Relaxed structures from a DFT study of Al on Ti's site in a stack of amorphous Al2O3 between TiN(001) electrodes with 5.2 more O per nm²

They can include metastable forms and reference structures, such as a clean host or a free molecule. Learned potentials proposed many of the starting structures, and made any amorphous part.

A periodic cell (Al69N65O114Ti64), relaxed in r2SCAN:
312
Lattice="10.79 0 0 0 10.79 0 0.1492 -0.0123 27.499" pbc="T T T"
Ti 8.825 4.162 0.022
N 0.971 0.545 0.129
N 5.15 1.321 0.149
N 9.309 2.181 0.125
N 2.67 2.981 0.141
N 6.801 3.826 0.143
N 0.17 4.614 0.1
Ti 2.31 5.031 0.072
N 4.324 5.469 0.092
N 8.48 6.358 0.113
Ti 10.619 6.847 0.088
Ti 8.063 8.483 0.056
N 7.626 10.464 0.145
N 1.836 7.162 0.226
N 5.943 7.959 0.194
N 10.116 8.844 0.176
N 3.494 9.619 0.199
N 8.875 4.24 2.137
N 9.709 0.106 2.186
Ti 0.981 0.547 2.217
N 3.074 0.919 2.208
Ti 5.15 1.343 2.215
N 7.218 1.752 2.201
Ti 9.296 2.145 2.206
N 0.586 2.581 2.177
Ti 2.693 2.979 2.222
N 4.731 3.403 2.231
Ti 6.767 3.798 2.223
Ti 0.18 4.61 2.196
N 2.249 5.061 2.184
Ti 4.33 5.471 2.242
N 6.386 5.902 2.167
Ti 8.446 6.325 2.197
N 10.546 6.74 2.187
Ti 1.87 7.161 2.243
N 3.899 7.559 2.224
Ti 5.924 7.984 2.229
N 8.044 8.407 2.186
Ti 10.136 8.864 2.249
N 1.415 9.241 2.209
Ti 3.483 9.639 2.228
N 5.558 10.057 2.215
Ti 7.634 10.498 2.227
Ti 9.718 0.101 4.308
N 0.998 0.51 4.334
Ti 3.075 0.911 4.348
N 5.149 1.333 4.327
N 9.301 2.171 4.322
Ti 0.594 2.579 4.34
N 2.654 2.991 4.335
N 6.803 3.83 4.323
Ti 8.889 4.257 4.316
N 0.165 4.658 4.316
Ti 2.227 5.066 4.31
N 4.309 5.483 4.348
Ti 6.388 5.898 4.336
N 8.465 6.32 4.306
Ti 10.545 6.738 4.289
N 5.966 7.979 4.325
Ti 8.05 8.4 4.344
N 10.125 8.812 4.347
Ti 1.401 9.229 4.314
N 3.484 9.637 4.349
N 7.641 10.473 4.337
Ti 7.227 1.746 4.365
Ti 4.719 3.401 4.371
N 1.82 7.147 4.353
Ti 3.881 7.568 4.368
Ti 5.558 10.055 4.353
N 9.73 0.092 6.4
Ti 5.159 1.305 6.417
Ti 6.803 3.838 6.414
Ti 0.16 4.683 6.418
Ti 8.495 6.344 6.399
N 10.527 6.732 6.428
Ti 5.942 7.996 6.407
N 1.403 9.224 6.424
Ti 0.966 0.469 6.482
N 3.084 0.916 6.477
N 7.239 1.754 6.479
Ti 9.336 2.133 6.462
N 0.58 2.589 6.483
Ti 2.65 2.984 6.457
N 4.73 3.408 6.498
N 8.876 4.263 6.457
N 2.225 5.057 6.462
Ti 4.276 5.488 6.462
N 6.381 5.908 6.473
Ti 1.772 7.163 6.546
N 3.872 7.567 6.504
N 8.049 8.399 6.49
Ti 10.177 8.847 6.492
Ti 3.423 9.632 6.477
N 5.58 10.053 6.463
Ti 7.718 10.472 6.473
N 9.307 2.312 8.436
N 1.137 0.639 8.473
N 5.161 1.331 8.509
Ti 7.259 1.774 8.549
N 2.678 2.976 8.495
N 4.302 5.495 8.526
N 8.449 6.343 8.494
N 1.807 6.99 8.46
N 5.956 7.984 8.508
N 10.049 8.677 8.506
N 3.609 9.663 8.473
N 7.634 10.436 8.538
Ti 4.698 3.348 8.65
N 6.808 3.803 8.585
Ti 8.873 4.288 8.623
N 0.137 4.676 8.572
Ti 6.402 5.966 8.625
Ti 7.998 8.357 8.551
Ti 3.139 0.871 8.686
Ti 0.479 2.543 8.679
Ti 2.169 5.066 8.749
Ti 3.839 7.666 8.655
Ti 5.566 10.032 8.75
Ti 10.473 6.754 8.992
Ti 0.464 9.881 9.412
Al 8.363 10.663 10.302
O 7.447 1.481 10.438
O 10.113 0.018 10.546
O 4.859 3.644 10.525
O 2.497 5.181 10.534
O 6.253 5.721 10.491
O 3.882 7.356 10.525
O 1.547 9.015 10.466
O 3.121 0.924 10.62
O 0.529 2.602 10.611
O 8.593 4.131 10.581
O 5.572 10.006 10.614
Al 4.374 5.585 10.736
O 10.096 6.906 10.716
O 7.977 8.776 10.743
Al 6.755 3.997 10.807
Al 9.971 3.468 11.497
Al 2.598 8.13 11.535
Al 1.969 1.934 11.603
Al 4.388 0.167 11.762
Al 9.221 7.973 11.822
Al 6.735 9.583 12.055
O 8.278 10.677 12.204
Al 7.305 1.523 12.262
O 2.651 3.397 12.255
Al 1.883 5.019 12.272
O 3.576 9.4 12.349
Al 10.194 0.075 12.439
O 6.421 3.108 12.366
O 9.102 2.228 12.455
O 0.139 4.56 12.471
O 4.486 5.273 12.487
O 1.959 6.822 12.543
Al 4.478 3.36 12.618
O 10.424 9.084 12.554
O 6.011 0.31 12.694
O 1.065 0.884 12.697
O 4.055 1.534 12.911
O 5.991 8.503 13.262
O 8.559 7.799 13.479
Al 4.331 8.754 13.812
O 10.028 0.52 14.238
Al 9.3 2.454 14.206
Al 4.825 5.642 14.248
Al 10.416 8.332 14.176
O 8.944 4.233 14.314
O 1.913 4.957 14.3
Al 10.778 4.643 14.353
O 10.678 6.549 14.441
Al 1.947 6.857 14.436
O 3.815 7.167 14.399
O 1.465 8.635 14.424
Al 1.001 1.272 14.498
O 4.436 3.872 14.451
O 6.554 6.091 14.5
Al 7.098 7.919 14.549
Al 4.07 1.071 14.639
O 0.176 2.827 14.609
O 2.604 2.007 14.887
O 3.827 10.083 14.908
O 7.992 1.581 15.002
Al 2.831 3.705 15.23
Al 7.816 5.125 15.284
O 7.409 9.689 15.3
Al 8.863 10.678 15.43
O 9.867 9.068 15.698
Al 2.263 9.554 15.661
O 1.326 0.199 15.901
O 5.21 1.485 15.921
Al 6.762 2.253 15.995
O 1.51 6.833 16.207
O 6.083 7.939 16.187
O 6.963 3.955 16.269
O 8.669 6.34 16.299
Al 10.528 6.451 16.278
O 10.691 4.711 16.351
O 4.359 5.521 16.5
O 2.35 3.698 16.984
Al 6.886 9.342 16.965
Al 5.447 6.655 17.171
O 2.796 8.808 17.194
O 8.902 0.104 17.255
Al 0.616 3.636 17.503
Al 9.797 9.234 17.499
O 10.803 1.967 17.562
Al 1.317 0.699 17.655
O 6.963 1.885 17.744
O 3.268 0.876 17.815
Al 5.08 1.417 17.819
Al 1.714 7.426 17.816
O 10.507 7.461 17.847
Al 3.601 4.676 17.876
O 8.131 8.505 17.945
Al 8.271 6.73 17.997
O 0.567 9.88 18.024
O 5.644 10.191 17.96
Al 6.855 3.835 18.148
O 6.737 5.841 18.121
O 4.86 3.326 18.169
Al 4.134 9.229 18.215
Al 9.003 1.675 18.279
O 8.715 3.529 18.365
O 2.354 5.887 18.486
O 4.723 7.575 18.501
O 0.377 3.962 19.313
O 9.178 6.151 19.465
O 1.461 0.716 19.555
Al 3.195 1.015 19.615
O 1.429 7.849 19.625
O 5.022 1.252 19.739
Al 9.449 4.395 19.691
O 4.314 5.264 19.79
Al 0.936 9.785 19.785
O 3.723 9.893 19.812
O 6.612 3.781 19.902
Al 10.437 7.416 19.898
O 9.196 1.228 20.035
Al 4.845 3.365 20.143
Al 5.265 6.884 20.112
O 9.98 9.203 20.054
O 3.057 2.768 20.177
Al 2.749 6.277 20.172
Al 5.636 10.304 20.26
O 6.197 8.518 20.38
Al 1.522 3.474 20.626
Al 8.825 10.333 21.006
O 3.742 7.461 21.088
O 7.093 0.155 21.185
O 1.85 5.141 21.201
O 8.902 3.883 21.309
O 6.543 6.196 21.265
O 1.655 9.77 21.422
Al 6.906 4.378 21.532
Al 9.634 2.115 21.649
O 10.635 6.855 21.638
Al 3.377 9.165 21.623
Al 6.97 7.847 21.812
O 0.552 2.669 21.852
O 5.337 3.459 21.925
O 4.883 10.099 21.937
O 8.489 8.693 22.023
O 9.893 0.32 22.24
Al 0.93 5.762 22.538
Al 6.028 0.4 22.693
Al 0.66 10.444 22.739
Al 9.743 7.793 22.871
O 7.286 4.629 23.279
O 4.716 1.374 23.438
O 9.03 2.443 23.396
O 2.754 3.512 23.444
O 1.627 0.918 23.521
Al 4.495 3.324 23.539
O 6.413 7.739 23.508
O 0.224 8.867 23.495
O 3.028 9.432 23.473
Al 1.238 2.71 23.62
O 0.133 4.57 23.608
O 2.003 6.721 23.566
Al 9.008 4.315 23.652
O 9.005 6.45 23.723
O 4.683 5.29 23.793
O 7.333 10.629 23.801
Al 3.296 0.375 23.989
Al 6.284 5.949 23.972
Al 1.822 8.366 24.226
Al 8.524 1.076 24.445
Al 3.243 5.866 24.561
Al 6.949 9.049 24.635
O 0.69 2.875 25.434
O 4.872 3.318 25.401
O 9.713 0.253 25.459
O 9.197 4.524 25.522
Al 0.337 4.761 25.503
Al 8.752 6.473 25.515
O 3.776 7.301 25.505
O 7.441 1.822 25.607
O 6.906 6.018 25.618
O 8.229 8.294 25.614
O 5.672 9.717 25.614
O 3.254 0.764 25.669
O 2.141 5.088 25.689
O 10.629 6.556 25.747
O 1.574 9.106 25.745
Ti 4.891 3.366 27.109
Ti 9.859 0.107 27.218
Ti 7.331 1.726 27.333
Ti 0.753 2.517 27.27
Ti 3.992 7.54 27.253
Ti 3.243 0.912 27.379
Ti 5.654 9.999 27.352
Ti 6.481 5.907 27.471
Ti 1.563 9.259 27.461

A periodic cell (Al69N65O114Ti64), relaxed in r2SCAN:
312
Lattice="10.79 0 0 0 10.79 0 0.1492 -0.0123 27.499" pbc="T T T"
Ti 8.817 4.174 0.027
N 0.963 0.548 0.134
N 9.302 2.185 0.135
N 2.66 2.986 0.145
N 6.794 3.831 0.145
N 0.163 4.618 0.105
Ti 2.303 5.036 0.076
N 4.315 5.474 0.094
N 8.474 6.359 0.116
Ti 10.613 6.851 0.091
Ti 8.055 8.481 0.071
N 7.618 10.469 0.149
N 5.143 1.326 0.151
N 1.828 7.166 0.232
N 5.934 7.963 0.194
N 10.112 8.849 0.181
N 3.488 9.622 0.203
N 8.867 4.243 2.143
N 9.701 0.11 2.195
Ti 0.973 0.55 2.223
N 3.065 0.922 2.209
Ti 5.14 1.348 2.215
N 7.211 1.757 2.207
Ti 9.292 2.148 2.209
N 0.576 2.584 2.185
Ti 2.679 2.982 2.227
N 4.722 3.409 2.23
Ti 6.763 3.806 2.224
Ti 0.167 4.612 2.203
N 2.24 5.067 2.188
Ti 4.325 5.477 2.247
N 6.378 5.907 2.167
Ti 8.436 6.332 2.206
N 10.538 6.745 2.193
N 3.891 7.564 2.229
Ti 5.917 7.988 2.232
N 8.036 8.413 2.187
N 1.407 9.244 2.218
Ti 3.479 9.644 2.232
N 5.55 10.061 2.218
Ti 7.626 10.495 2.231
Ti 1.863 7.166 2.25
Ti 10.127 8.868 2.252
Ti 9.703 0.099 4.321
N 0.987 0.512 4.338
Ti 3.071 0.909 4.35
N 5.137 1.338 4.317
N 9.29 2.172 4.329
N 2.644 2.995 4.333
N 6.792 3.84 4.316
Ti 8.88 4.26 4.32
N 0.155 4.662 4.323
Ti 2.217 5.077 4.315
Ti 6.38 5.911 4.336
N 8.457 6.328 4.323
Ti 10.536 6.744 4.3
N 5.963 7.985 4.342
Ti 8.05 8.407 4.319
Ti 1.386 9.227 4.324
Ti 7.217 1.751 4.378
Ti 0.578 2.582 4.354
Ti 4.709 3.409 4.367
N 4.3 5.491 4.35
N 1.811 7.152 4.362
Ti 3.869 7.575 4.37
N 10.115 8.816 4.36
N 3.476 9.639 4.353
Ti 5.559 10.055 4.36
N 7.634 10.475 4.352
N 9.718 0.09 6.418
Ti 5.126 1.313 6.396
N 7.218 1.764 6.449
Ti 2.626 2.991 6.44
Ti 6.795 3.879 6.403
Ti 0.143 4.684 6.424
Ti 8.48 6.38 6.422
N 10.519 6.737 6.445
Ti 5.969 8 6.437
N 1.391 9.222 6.436
Ti 0.966 0.464 6.485
N 3.071 0.917 6.473
Ti 9.332 2.119 6.479
N 0.562 2.588 6.495
N 4.712 3.42 6.484
N 8.867 4.261 6.473
N 2.215 5.063 6.465
Ti 4.271 5.502 6.461
N 6.376 5.924 6.478
Ti 1.76 7.167 6.547
N 3.872 7.573 6.513
N 8.045 8.411 6.507
Ti 10.142 8.845 6.53
Ti 3.428 9.627 6.482
N 5.579 10.062 6.474
Ti 7.71 10.446 6.486
Ti 7.132 1.839 8.439
N 1.146 0.631 8.461
N 5.135 1.342 8.491
N 9.271 2.23 8.504
N 2.651 2.977 8.499
N 6.788 3.84 8.531
N 4.293 5.493 8.529
N 8.437 6.355 8.514
N 1.813 7 8.471
N 5.973 7.994 8.514
N 10.032 8.674 8.539
N 3.596 9.657 8.476
Ti 4.651 3.375 8.636
Ti 8.879 4.271 8.632
N 0.125 4.671 8.567
N 7.638 10.486 8.631
Ti 3.138 0.878 8.69
Ti 0.509 2.54 8.669
Ti 6.418 5.953 8.666
Ti 3.818 7.667 8.672
Ti 5.569 10.057 8.738
Ti 2.164 5.066 8.758
Ti 7.993 8.386 8.825
Ti 10.473 6.733 8.988
Ti 0.53 9.838 9.39
Al 8.586 0.485 10.096
O 7.333 1.818 10.428
O 10.261 0.093 10.503
O 4.858 3.595 10.509
O 2.506 5.158 10.539
O 6.262 5.628 10.494
O 3.906 7.332 10.535
O 1.575 8.993 10.494
O 3.131 0.925 10.628
O 0.534 2.626 10.611
O 8.621 4.162 10.561
O 5.529 10.011 10.584
Al 4.39 5.546 10.743
O 10.139 6.846 10.72
Al 6.771 3.834 10.768
O 7.864 8.448 10.802
Al 9.987 3.508 11.497
Al 1.958 1.928 11.586
Al 2.631 8.109 11.556
Al 4.403 0.157 11.773
Al 9.206 7.855 11.84
Al 6.78 9.567 11.89
O 8.292 10.734 11.861
Al 7.268 1.538 12.249
O 2.666 3.361 12.271
Al 1.924 5 12.291
Al 10.222 0.023 12.377
O 9.075 2.258 12.424
O 6.395 3.122 12.432
O 3.592 9.394 12.359
O 0.166 4.562 12.486
O 4.454 5.251 12.497
O 1.976 6.804 12.549
O 10.379 9.044 12.514
O 6.072 0.271 12.658
O 1.077 0.86 12.683
Al 4.492 3.34 12.657
O 4.11 1.508 12.945
O 6.034 8.524 13.209
O 8.593 7.755 13.526
Al 4.384 8.759 13.804
O 9.992 0.483 14.161
Al 9.285 2.462 14.174
Al 10.404 8.319 14.167
O 8.953 4.242 14.308
O 1.929 4.945 14.312
Al 4.823 5.639 14.256
Al 10.792 4.632 14.361
O 10.7 6.538 14.442
Al 1.952 6.858 14.431
O 3.83 7.179 14.391
O 1.453 8.635 14.398
Al 0.996 1.256 14.474
O 4.44 3.867 14.477
O 6.55 6.097 14.499
Al 7.098 7.932 14.522
O 0.16 2.801 14.593
Al 4.066 1.06 14.665
O 2.597 1.999 14.889
O 3.837 10.071 14.912
O 8.003 1.584 15
Al 2.838 3.694 15.246
Al 7.82 5.134 15.274
O 7.417 9.696 15.286
Al 8.872 10.677 15.418
Al 2.26 9.541 15.641
O 9.876 9.072 15.692
O 1.31 0.185 15.883
O 5.22 1.483 15.928
Al 6.77 2.26 15.989
O 1.521 6.845 16.203
O 6.082 7.953 16.171
O 6.971 3.961 16.265
O 10.715 4.704 16.344
O 8.685 6.326 16.305
Al 10.541 6.445 16.277
O 4.361 5.531 16.502
O 2.362 3.693 16.998
Al 6.893 9.35 16.953
O 8.908 0.107 17.244
Al 5.452 6.67 17.161
O 2.793 8.819 17.19
Al 0.626 3.633 17.51
Al 9.801 9.234 17.489
Al 1.318 0.695 17.642
O 10.808 1.967 17.558
O 6.976 1.891 17.74
O 3.276 0.87 17.805
Al 5.093 1.418 17.819
Al 1.718 7.435 17.816
O 10.514 7.461 17.845
Al 3.61 4.686 17.882
O 8.135 8.507 17.934
Al 8.278 6.731 17.993
O 0.566 9.882 18.023
O 5.654 10.199 17.957
Al 6.861 3.843 18.144
O 6.738 5.853 18.117
O 4.87 3.33 18.166
Al 4.136 9.244 18.204
Al 9.004 1.679 18.273
O 8.722 3.537 18.362
O 2.353 5.894 18.484
O 4.726 7.588 18.492
O 0.381 3.964 19.315
O 1.466 0.719 19.544
O 9.182 6.156 19.465
Al 3.198 1.019 19.606
O 1.432 7.857 19.626
O 5.027 1.258 19.736
Al 9.453 4.4 19.691
O 4.317 5.27 19.779
Al 0.937 9.791 19.783
O 3.729 9.9 19.808
O 6.617 3.788 19.9
Al 10.441 7.421 19.897
O 9.198 1.232 20.032
Al 4.851 3.364 20.138
Al 5.27 6.892 20.101
O 9.983 9.207 20.056
O 3.061 2.771 20.172
Al 2.751 6.283 20.17
Al 5.639 10.307 20.257
O 6.203 8.524 20.376
Al 1.527 3.478 20.627
Al 8.827 10.337 21.005
O 3.747 7.466 21.083
O 7.095 0.16 21.185
O 1.855 5.146 21.201
O 8.905 3.888 21.31
O 6.543 6.201 21.262
O 1.659 9.78 21.419
Al 6.906 4.386 21.531
Al 9.635 2.119 21.647
O 10.638 6.858 21.638
Al 3.38 9.17 21.619
Al 6.971 7.852 21.811
O 0.554 2.674 21.852
O 5.337 3.464 21.922
O 4.886 10.102 21.935
O 8.49 8.697 22.023
O 9.896 0.325 22.238
Al 0.932 5.765 22.537
Al 6.028 0.404 22.692
Al 0.663 10.448 22.738
Al 9.745 7.798 22.871
O 7.285 4.636 23.278
O 4.716 1.378 23.438
O 9.029 2.447 23.396
O 2.753 3.518 23.447
O 1.627 0.923 23.523
Al 4.495 3.329 23.539
O 6.413 7.744 23.508
O 0.228 8.871 23.493
O 3.029 9.437 23.473
Al 1.237 2.715 23.622
O 0.133 4.574 23.609
O 2.003 6.724 23.567
Al 9.007 4.321 23.651
O 9.007 6.454 23.724
O 4.681 5.293 23.795
O 7.333 10.634 23.802
Al 3.296 0.379 23.991
Al 6.281 5.955 23.972
Al 1.826 8.37 24.228
Al 8.522 1.082 24.447
Al 3.24 5.866 24.565
Al 6.949 9.053 24.638
O 0.685 2.879 25.437
O 4.866 3.322 25.404
O 9.708 0.258 25.464
O 9.194 4.529 25.523
Al 0.332 4.766 25.505
Al 8.748 6.481 25.516
O 3.768 7.304 25.508
O 7.439 1.828 25.609
O 6.902 6.022 25.619
O 8.227 8.298 25.618
O 5.669 9.723 25.614
O 3.25 0.768 25.672
O 2.135 5.092 25.693
O 1.572 9.11 25.747
O 10.626 6.561 25.752
Ti 4.883 3.37 27.113
Ti 9.851 0.107 27.222
Ti 7.325 1.731 27.334
Ti 0.745 2.52 27.271
Ti 3.984 7.545 27.257
Ti 3.236 0.915 27.382
Ti 5.65 10.003 27.352
Ti 6.473 5.912 27.47
Ti 1.555 9.262 27.463

A periodic cell (Al69N65O114Ti64), relaxed in r2SCAN:
312
Lattice="10.79 0 0 0 10.79 0 0.1492 -0.0123 27.499" pbc="T T T"
Ti 8.817 4.157 0.004
N 0.966 0.54 0.128
N 5.145 1.318 0.144
N 9.304 2.177 0.125
N 2.663 2.98 0.141
N 6.798 3.822 0.133
N 0.165 4.61 0.104
Ti 2.306 5.028 0.068
N 4.318 5.464 0.093
N 8.475 6.35 0.11
Ti 10.615 6.846 0.082
Ti 8.056 8.482 0.061
N 7.623 10.462 0.135
N 1.83 7.156 0.234
N 5.936 7.954 0.187
N 10.115 8.841 0.177
N 3.488 9.614 0.198
N 8.87 4.235 2.131
N 9.703 0.102 2.197
Ti 0.975 0.537 2.222
N 3.067 0.916 2.204
Ti 5.142 1.343 2.206
N 7.211 1.749 2.194
Ti 9.295 2.137 2.209
N 0.58 2.577 2.178
Ti 2.682 2.972 2.225
N 4.726 3.4 2.224
Ti 6.768 3.797 2.213
Ti 0.169 4.605 2.196
N 2.242 5.058 2.185
Ti 4.328 5.466 2.241
N 6.382 5.896 2.16
Ti 8.443 6.323 2.195
N 10.538 6.736 2.187
N 3.896 7.552 2.225
Ti 5.922 7.976 2.22
N 8.038 8.402 2.173
N 1.408 9.238 2.219
Ti 3.483 9.64 2.235
N 5.552 10.052 2.204
Ti 7.624 10.488 2.228
Ti 1.86 7.159 2.255
Ti 10.126 8.865 2.251
Ti 9.703 0.096 4.33
N 0.988 0.505 4.331
Ti 3.068 0.911 4.348
N 5.144 1.33 4.325
Ti 7.218 1.748 4.337
N 9.291 2.163 4.321
Ti 0.576 2.579 4.339
N 2.651 2.991 4.33
N 6.798 3.822 4.326
Ti 8.877 4.242 4.311
N 0.159 4.655 4.319
Ti 2.227 5.067 4.315
N 4.309 5.479 4.346
Ti 6.388 5.891 4.32
N 8.459 6.316 4.315
Ti 10.529 6.733 4.297
N 5.968 7.973 4.332
Ti 8.047 8.393 4.296
N 10.117 8.811 4.349
Ti 1.397 9.22 4.331
N 3.477 9.631 4.338
Ti 5.557 10.051 4.344
N 7.632 10.467 4.335
Ti 4.729 3.4 4.362
N 1.816 7.145 4.35
Ti 3.887 7.561 4.369
Ti 5.148 1.311 6.425
Ti 9.31 2.138 6.449
Ti 2.636 2.988 6.429
Ti 6.811 3.828 6.446
Ti 0.151 4.675 6.427
Ti 8.481 6.354 6.422
N 10.521 6.736 6.447
Ti 5.994 7.985 6.426
Ti 3.47 9.626 6.43
Ti 7.657 10.445 6.443
N 9.71 0.085 6.47
Ti 0.979 0.484 6.458
N 3.066 0.912 6.479
N 7.224 1.739 6.47
N 0.575 2.585 6.479
N 4.723 3.403 6.491
N 8.88 4.245 6.474
N 2.222 5.07 6.483
Ti 4.294 5.491 6.466
N 6.391 5.902 6.474
Ti 1.768 7.149 6.466
N 3.892 7.559 6.501
N 8.046 8.394 6.465
Ti 10.104 8.812 6.494
N 1.393 9.217 6.469
N 5.56 10.042 6.473
N 1.02 0.517 8.472
N 5.139 1.319 8.49
N 9.318 2.142 8.468
N 2.641 2.969 8.507
N 6.819 3.807 8.49
N 4.309 5.493 8.518
N 8.441 6.351 8.505
N 1.776 7.14 8.49
N 6 7.975 8.511
N 10.077 8.834 8.523
N 3.472 9.623 8.504
N 7.676 10.466 8.534
N 0.133 4.679 8.559
Ti 3.066 0.881 8.703
Ti 7.241 1.687 8.689
Ti 0.597 2.547 8.715
Ti 4.675 3.336 8.655
Ti 8.902 4.231 8.659
Ti 6.458 5.948 8.691
Ti 3.907 7.6 8.673
Ti 2.158 5.104 8.762
Ti 1.388 9.21 8.842
Ti 5.541 10.042 8.758
Al 9.741 0.091 8.918
Ti 8.002 8.446 8.903
Ti 10.433 6.774 8.977
O 7.177 1.94 10.47
O 4.851 3.61 10.492
O 8.645 4.14 10.543
O 2.499 5.174 10.523
O 6.288 5.594 10.495
O 3.922 7.31 10.539
O 1.583 8.977 10.531
O 5.503 9.943 10.545
O 10.07 0.179 10.558
O 3.124 0.925 10.611
O 0.59 2.656 10.598
O 10.114 6.907 10.689
Al 6.766 3.78 10.848
Al 4.408 5.524 10.778
O 7.873 8.517 10.8
Al 9.996 3.457 11.504
Al 1.976 1.904 11.64
Al 2.648 8.092 11.594
Al 4.368 0.152 11.763
Al 9.243 7.967 11.844
Al 6.838 9.639 11.958
Al 7.346 1.471 12.246
Al 10.114 0.052 12.299
O 2.683 3.379 12.255
Al 1.906 4.99 12.304
O 9.065 2.28 12.442
O 3.595 9.384 12.367
O 8.264 10.655 12.386
O 5.982 0.333 12.516
O 6.377 3.104 12.507
O 0.155 4.56 12.47
O 4.482 5.238 12.52
O 10.447 9.066 12.532
O 1.981 6.785 12.553
O 1.052 0.878 12.697
Al 4.497 3.32 12.724
O 4.019 1.489 12.959
O 6.044 8.568 13.23
O 8.608 7.764 13.514
Al 4.396 8.763 13.821
O 10.028 0.557 14.227
Al 9.302 2.444 14.194
Al 10.42 8.337 14.162
O 8.95 4.243 14.323
O 1.918 4.948 14.308
Al 4.825 5.639 14.294
Al 10.771 4.644 14.358
O 10.705 6.546 14.448
Al 1.954 6.853 14.444
O 3.833 7.178 14.391
O 1.473 8.622 14.413
Al 0.965 1.251 14.482
O 4.414 3.868 14.514
O 6.551 6.116 14.512
Al 7.119 7.955 14.523
O 0.18 2.839 14.604
Al 4.03 1.054 14.686
O 2.573 1.997 14.918
O 3.842 10.065 14.931
O 7.988 1.601 15.016
Al 2.796 3.688 15.25
Al 7.82 5.144 15.276
O 7.409 9.702 15.306
Al 8.853 10.7 15.384
O 9.874 9.082 15.681
Al 2.264 9.538 15.651
O 1.325 0.179 15.9
O 5.206 1.487 15.931
Al 6.752 2.28 15.984
O 1.529 6.831 16.216
O 6.084 7.969 16.193
O 6.957 3.982 16.275
O 8.68 6.342 16.311
Al 10.539 6.456 16.279
O 10.699 4.718 16.363
O 4.368 5.549 16.504
O 2.35 3.705 17.006
Al 6.905 9.365 16.971
O 8.889 0.112 17.24
Al 5.457 6.683 17.172
O 2.784 8.822 17.206
Al 0.613 3.637 17.509
Al 9.797 9.251 17.464
Al 1.316 0.697 17.644
O 10.805 1.969 17.566
O 6.96 1.906 17.742
O 3.28 0.872 17.815
Al 5.089 1.432 17.822
Al 1.72 7.431 17.823
O 10.521 7.473 17.849
Al 3.606 4.692 17.871
Al 8.276 6.743 17.997
O 8.146 8.518 17.951
O 0.545 9.897 18.039
O 5.663 10.199 17.997
Al 6.861 3.847 18.146
O 6.734 5.867 18.142
O 4.86 3.341 18.173
Al 4.134 9.246 18.208
Al 9.003 1.677 18.265
O 8.719 3.536 18.37
O 2.36 5.894 18.497
O 4.715 7.589 18.504
O 0.376 3.969 19.32
O 9.183 6.163 19.467
O 1.469 0.724 19.554
Al 3.2 1.023 19.612
O 1.437 7.862 19.633
O 5.025 1.269 19.745
Al 9.45 4.408 19.691
O 4.324 5.273 19.799
Al 0.938 9.795 19.788
O 3.728 9.902 19.813
O 6.619 3.79 19.904
Al 10.444 7.428 19.887
O 9.202 1.236 20.035
Al 4.849 3.369 20.136
Al 5.278 6.889 20.1
O 9.994 9.208 20.095
O 3.061 2.773 20.184
Al 2.763 6.283 20.177
Al 5.645 10.309 20.235
O 6.205 8.522 20.376
Al 1.525 3.48 20.618
Al 8.829 10.342 21.005
O 3.753 7.467 21.095
O 7.098 0.163 21.177
O 1.861 5.143 21.206
O 8.913 3.902 21.323
O 6.543 6.203 21.278
O 1.665 9.785 21.426
Al 6.902 4.388 21.531
Al 9.639 2.123 21.64
O 10.637 6.857 21.635
Al 3.387 9.173 21.608
Al 6.966 7.858 21.811
O 0.56 2.675 21.853
O 5.339 3.461 21.924
O 4.891 10.105 21.93
O 8.481 8.705 22.041
O 9.889 0.332 22.252
Al 0.93 5.766 22.529
Al 6.03 0.411 22.674
Al 0.661 10.454 22.731
Al 9.745 7.799 22.86
O 7.284 4.632 23.28
O 4.717 1.38 23.436
O 9.033 2.452 23.393
O 1.632 0.924 23.522
Al 4.5 3.326 23.533
O 2.756 3.532 23.471
O 6.409 7.744 23.51
O 0.226 8.875 23.491
O 3.039 9.432 23.474
Al 1.243 2.715 23.613
Al 9.011 4.324 23.623
O 0.137 4.574 23.608
O 1.999 6.719 23.569
O 9.012 6.451 23.719
O 4.686 5.286 23.795
O 7.328 10.64 23.797
Al 3.302 0.375 23.979
Al 6.282 5.956 23.96
Al 1.823 8.371 24.209
Al 8.529 1.079 24.427
Al 3.236 5.847 24.55
Al 6.953 9.056 24.625
O 0.687 2.873 25.436
O 4.872 3.314 25.404
O 9.714 0.253 25.452
O 9.195 4.523 25.519
Al 0.331 4.759 25.495
Al 8.747 6.477 25.506
O 3.777 7.28 25.509
O 7.45 1.817 25.605
O 6.903 6.018 25.613
O 8.227 8.294 25.613
O 5.671 9.715 25.611
O 3.253 0.757 25.666
O 2.134 5.089 25.697
O 1.577 9.086 25.746
O 10.626 6.554 25.751
Ti 4.887 3.361 27.108
Ti 9.855 0.101 27.204
Ti 3.987 7.536 27.248
Ti 7.331 1.717 27.327
Ti 0.75 2.514 27.265
Ti 5.649 9.995 27.344
Ti 3.236 0.905 27.372
Ti 6.478 5.904 27.458
Ti 1.561 9.255 27.456
